Relaxed structures: I41/amd TaBO4(100) on R-3m Ca2Pt3O8(0001)

2 cells of TaBO4(100) on 2 of Ca2Pt3O8(0001), with [010] along [1-210]; the film is strained by +0.4% and −1.7% in the plane and +0.7% along its normal. The learned potential PET-MAD placed the film on the substrate, for up to three pairs of terminations. DFT then relaxed up to 6 Å on each side of the interface, with the rest of the substrate held and the rest of the film rigid, and the same atoms of each slab alone.

The interface (24 B, 20 Ca, 176 O, 30 Pt and 24 Ta atoms), relaxed in r2SCAN+rVV10:
274
Lattice="6.2275 0 0 0 10.7864 0 0 0 57.6" pbc="T T F"
Ca 6.223 0.005 6.961
Ca 3.11 5.398 6.961
O 1.746 1.011 7.605
O 4.475 1.016 7.601
O 3.114 3.379 7.604
O 1.361 6.409 7.601
O 4.859 6.404 7.605
O 0 8.772 7.604
O 0.001 3.6 7.68
O 3.115 8.993 7.68
Pt 3.113 0.012 8.669
Pt 1.563 2.697 8.669
Pt 4.664 2.698 8.669
Pt 6.226 5.405 8.669
Pt 1.55 8.091 8.669
Pt 4.677 8.091 8.669
O 3.111 1.802 9.658
O 6.227 1.978 9.745
O 1.402 4.41 9.746
O 4.824 4.41 9.748
O 6.225 7.196 9.658
O 3.113 7.371 9.745
O 1.711 9.803 9.748
O 4.515 9.803 9.746
Ca 0.001 0.002 10.929
Ca 3.114 5.395 10.929
Ca 0 3.596 11.536
Ca 3.114 8.989 11.536
O 0 1.61 12.682
O 1.72 4.588 12.682
O 4.508 4.588 12.682
O 3.114 7.003 12.682
O 1.394 9.981 12.682
O 4.833 9.981 12.682
O 3.114 1.798 12.81
O 0 7.191 12.81
Pt 1.557 0.899 13.774
Pt 4.671 0.899 13.774
Pt 3.114 3.595 13.774
Pt 1.557 6.292 13.774
Pt 4.671 6.292 13.774
Pt 0 8.989 13.774
O 0 0 14.738
O 3.114 5.393 14.738
O 3.114 0.188 14.866
O 1.72 2.603 14.866
O 4.508 2.603 14.866
O 0 5.581 14.866
O 1.394 7.996 14.866
O 4.833 7.996 14.866
Ca 0 3.595 15.999
Ca 3.114 8.989 15.999
Ca 3.114 1.798 16.652
Ca 0 7.191 16.652
O 1.394 2.791 17.785
O 4.833 2.791 17.785
O 0 5.205 17.785
O 1.72 8.184 17.785
O 4.508 8.184 17.785
O 3.114 10.599 17.785
O 0 0 17.913
O 3.114 5.393 17.913
Pt 0 1.798 18.877
Pt 1.557 4.494 18.877
Pt 4.671 4.494 18.877
Pt 3.114 7.191 18.877
Pt 1.557 9.887 18.877
Pt 4.671 9.887 18.877
O 0 3.595 19.841
O 3.114 8.989 19.841
O 1.394 0.805 19.969
O 4.833 0.805 19.969
O 3.114 3.783 19.969
O 1.72 6.198 19.969
O 4.508 6.198 19.969
O 0 9.177 19.969
Ca 3.114 1.798 21.102
Ca 0 7.191 21.102
Ca 0 0 21.755
Ca 3.114 5.393 21.755
O 1.72 0.993 22.889
O 4.508 0.993 22.889
O 3.114 3.408 22.889
O 1.394 6.386 22.889
O 4.833 6.386 22.889
O 0 8.801 22.889
O 0 3.595 23.016
O 3.114 8.989 23.016
Pt 3.114 0 23.98
Pt 1.557 2.697 23.98
Pt 4.671 2.697 23.98
Pt 0 5.393 23.98
Pt 1.557 8.09 23.98
Pt 4.671 8.09 23.98
O 3.114 1.798 24.944
O 0 7.191 24.944
O 0 1.986 25.072
O 1.394 4.4 25.072
O 4.833 4.4 25.072
O 3.114 7.379 25.072
O 1.72 9.793 25.072
O 4.508 9.793 25.072
Ca 3.114 5.383 26.229
Ca 6.224 10.776 26.229
Ca 6.224 3.591 26.857
Ca 3.111 8.984 26.857
O 6.209 1.601 27.987
O 1.71 4.574 28.015
O 4.512 4.568 28.03
O 3.119 6.994 27.987
O 1.395 9.965 28.018
O 4.82 9.963 28.027
O 3.103 1.814 28.123
O 6.225 7.207 28.123
Pt 1.546 0.912 29.078
Pt 4.652 0.908 29.087
Pt 3.101 3.587 29.115
Pt 1.554 6.305 29.078
Pt 4.676 6.302 29.087
Pt 0 8.98 29.115
O 6.22 0.02 30.057
O 1.675 2.591 30.124
O 4.498 2.584 30.149
O 3.108 5.413 30.057
O 1.422 7.982 30.126
O 4.826 7.979 30.146
O 3.094 0.253 30.152
O 0.007 5.647 30.152
Ca 6.191 3.674 30.952
Ca 3.132 9.067 30.953
O 4.668 4.433 32.739
O 4.641 9.826 32.74
O 1.53 3.695 32.77
O 1.555 9.088 32.77
O 0.451 0.314 33.747
O 3.561 2.409 33.744
O 5.739 2.399 33.659
B 4.645 3.41 33.745
O 0.452 5.705 33.75
O 3.571 7.793 33.662
O 5.749 7.801 33.741
B 4.666 8.803 33.746
O 2.631 0.311 33.754
B 1.545 4.706 33.775
O 2.632 5.705 33.751
B 1.536 10.099 33.775
Ta 4.651 0.627 33.875
Ta 1.555 2.085 33.893
Ta 4.659 6.019 33.875
Ta 1.527 7.478 33.892
O 1.537 3.823 34.997
O 4.663 4.272 34.976
O 1.537 9.216 34.996
O 4.652 9.666 34.976
O 4.663 1.07 35.843
O 4.645 6.464 35.843
O 1.532 1.638 35.852
O 1.548 7.031 35.852
B 1.542 0.679 36.981
B 4.652 2.025 36.979
O 3.539 2.963 36.968
O 5.769 2.96 36.981
Ta 1.539 3.385 36.983
Ta 4.653 4.713 36.975
O 0.423 5.142 36.979
O 2.656 5.133 36.976
B 1.544 6.073 36.981
B 4.649 7.418 36.978
O 3.539 8.36 36.974
O 5.769 8.35 36.976
Ta 1.54 8.778 36.983
Ta 4.655 10.106 36.975
O 0.424 10.532 36.983
O 2.656 10.529 36.971
O 4.636 1.087 38.088
O 1.557 1.619 38.088
O 4.636 6.48 38.088
O 1.557 7.012 38.088
O 1.53 3.782 38.976
O 4.665 4.316 38.975
O 1.53 9.175 38.976
O 4.665 9.709 38.975
O 0.434 0.273 40.091
O 2.66 0.269 40.097
Ta 4.653 0.678 40.094
Ta 1.539 2.028 40.094
O 3.535 2.435 40.099
O 5.76 2.433 40.091
B 4.655 3.377 40.094
B 1.539 4.722 40.094
O 0.434 5.666 40.091
O 2.66 5.662 40.097
Ta 4.653 6.071 40.094
Ta 1.539 7.421 40.094
O 3.535 7.828 40.099
O 5.76 7.827 40.091
B 4.655 8.77 40.094
B 1.539 10.116 40.094
O 1.523 3.783 41.213
O 4.671 4.316 41.212
O 1.523 9.176 41.213
O 4.671 9.709 41.212
O 4.644 1.085 42.1
O 1.551 1.62 42.1
O 4.644 6.478 42.1
O 1.551 7.013 42.1
B 1.542 0.681 43.218
B 4.653 2.026 43.218
O 3.548 2.97 43.215
O 5.774 2.965 43.221
Ta 1.54 3.375 43.219
Ta 4.653 4.724 43.218
O 0.421 5.132 43.223
O 2.647 5.13 43.215
B 1.542 6.074 43.218
B 4.653 7.419 43.218
O 3.548 8.363 43.215
O 5.774 8.358 43.221
Ta 1.54 8.768 43.219
Ta 4.653 10.118 43.218
O 0.421 10.525 43.223
O 2.647 10.523 43.215
O 4.636 1.087 44.337
O 1.557 1.619 44.337
O 4.636 6.48 44.337
O 1.557 7.012 44.337
O 1.53 3.782 45.225
O 4.665 4.316 45.224
O 1.53 9.175 45.225
O 4.665 9.709 45.224
O 0.426 0.267 46.331
O 2.655 0.261 46.332
Ta 4.652 0.688 46.341
Ta 1.541 2.017 46.34
O 3.54 2.443 46.333
O 5.769 2.438 46.332
B 4.658 3.378 46.335
B 1.537 4.72 46.336
O 0.426 5.66 46.331
O 2.655 5.654 46.332
Ta 4.652 6.081 46.341
Ta 1.541 7.41 46.34
O 3.54 7.837 46.333
O 5.769 7.831 46.332
B 4.658 8.772 46.335
B 1.537 10.113 46.336
O 1.538 3.77 47.459
O 4.656 4.328 47.459
O 1.538 9.164 47.459
O 4.656 9.721 47.459
O 4.654 1.131 48.325
O 1.539 1.571 48.324
O 4.654 6.525 48.325
O 1.539 6.964 48.324
Ta 1.54 3.295 49.425
Ta 4.654 4.801 49.424
Ta 1.54 8.688 49.425
Ta 4.654 10.194 49.424
B 1.541 0.705 49.596
B 4.653 1.999 49.596
O 3.567 3.002 49.605
O 5.742 3.001 49.606
O 0.453 5.095 49.606
O 2.628 5.095 49.605
B 1.541 6.098 49.596
B 4.653 7.392 49.596
O 3.567 8.396 49.605
O 5.742 8.394 49.606
O 0.453 10.488 49.606
O 2.628 10.489 49.605
O 4.653 0.955 50.571
O 1.54 1.75 50.573
O 4.653 6.348 50.571
O 1.54 7.143 50.573

The strained slab of I41/amd TaBO4(100) alone (24 B, 96 O and 24 Ta atoms), relaxed in r2SCAN+rVV10:
144
Lattice="6.2275 0 0 0 10.7864 0 0 0 32" pbc="T T F"
O 1.537 3.628 7.095
O 4.648 4.432 7.095
O 1.536 9.021 7.095
O 4.649 9.825 7.095
O 0.451 0.292 8.048
O 5.734 2.375 8.048
O 0.451 5.685 8.048
O 5.734 7.768 8.048
O 2.621 0.291 8.052
O 3.564 2.375 8.052
B 4.65 3.384 8.067
B 1.535 4.676 8.067
O 2.621 5.684 8.052
O 3.564 7.768 8.052
B 4.65 8.777 8.067
B 1.535 10.069 8.067
Ta 4.649 0.59 8.231
Ta 1.536 2.077 8.231
Ta 4.649 5.983 8.231
Ta 1.535 7.47 8.231
O 1.532 3.814 9.331
O 4.653 4.247 9.332
O 1.532 9.207 9.331
O 4.653 9.64 9.332
O 4.65 1.048 10.196
O 1.535 1.619 10.196
O 4.65 6.441 10.196
O 1.535 7.012 10.196
B 1.539 0.663 11.322
B 4.646 2.005 11.322
O 3.533 2.945 11.317
O 5.766 2.939 11.324
Ta 1.535 3.367 11.317
Ta 4.65 4.693 11.317
O 0.419 5.121 11.325
O 2.652 5.115 11.317
B 1.539 6.056 11.322
B 4.646 7.398 11.322
O 3.533 8.338 11.317
O 5.766 8.332 11.324
Ta 1.535 8.76 11.317
Ta 4.65 10.087 11.317
O 0.419 10.514 11.325
O 2.652 10.508 11.318
O 4.632 1.068 12.432
O 1.553 1.6 12.431
O 4.632 6.461 12.432
O 1.553 6.993 12.431
O 1.526 3.763 13.319
O 4.66 4.297 13.319
O 1.526 9.156 13.319
O 4.66 9.69 13.319
O 2.656 0.25 14.44
O 0.43 0.254 14.434
Ta 4.649 0.659 14.438
Ta 1.535 2.009 14.437
O 3.531 2.416 14.442
O 5.756 2.414 14.434
B 4.651 3.358 14.437
B 1.535 4.703 14.437
O 0.43 5.647 14.434
O 2.656 5.643 14.44
Ta 4.649 6.052 14.438
Ta 1.535 7.402 14.437
O 3.531 7.809 14.442
O 5.756 7.808 14.434
B 4.651 8.751 14.437
B 1.535 10.097 14.437
O 1.519 3.764 15.556
O 4.667 4.296 15.556
O 1.519 9.157 15.556
O 4.667 9.69 15.556
O 4.639 1.066 16.444
O 1.547 1.601 16.443
O 4.639 6.459 16.444
O 1.547 6.994 16.443
B 1.538 0.662 17.562
B 4.649 2.007 17.561
O 5.77 2.946 17.564
O 3.544 2.951 17.558
Ta 1.536 3.356 17.562
Ta 4.649 4.705 17.561
O 0.417 5.113 17.566
O 2.643 5.111 17.559
B 1.538 6.055 17.562
B 4.649 7.4 17.561
O 3.544 8.344 17.558
O 5.77 8.339 17.564
Ta 1.536 8.749 17.562
Ta 4.649 10.098 17.561
O 0.417 10.506 17.566
O 2.643 10.504 17.559
O 4.632 1.068 18.68
O 1.553 1.6 18.68
O 4.632 6.461 18.68
O 1.553 6.993 18.68
O 1.526 3.763 19.568
O 4.66 4.297 19.567
O 1.526 9.156 19.568
O 4.66 9.69 19.567
O 0.422 0.248 20.674
O 2.651 0.242 20.675
Ta 4.648 0.669 20.685
Ta 1.537 1.998 20.684
O 3.536 2.424 20.676
O 5.764 2.419 20.675
B 4.654 3.359 20.678
B 1.533 4.701 20.679
O 0.422 5.641 20.674
O 2.651 5.635 20.675
Ta 4.648 6.062 20.685
Ta 1.537 7.391 20.684
O 3.536 7.818 20.676
O 5.764 7.812 20.675
B 4.654 8.753 20.678
B 1.533 10.094 20.679
O 1.533 3.751 21.802
O 4.651 4.309 21.802
O 1.533 9.145 21.802
O 4.651 9.702 21.802
O 4.65 1.112 22.668
O 1.535 1.552 22.668
O 4.65 6.506 22.668
O 1.535 6.945 22.668
Ta 1.535 3.276 23.768
Ta 4.65 4.782 23.767
Ta 1.535 8.67 23.768
Ta 4.65 10.175 23.767
B 1.536 0.686 23.939
B 4.649 1.98 23.939
O 3.562 2.983 23.948
O 5.738 2.982 23.95
O 0.449 5.076 23.949
O 2.624 5.076 23.948
B 1.536 6.079 23.939
B 4.649 7.373 23.939
O 3.562 8.377 23.948
O 5.738 8.375 23.95
O 0.449 10.469 23.949
O 2.624 10.47 23.948
O 4.649 0.936 24.914
O 1.536 1.731 24.916
O 4.649 6.329 24.914
O 1.536 7.124 24.916
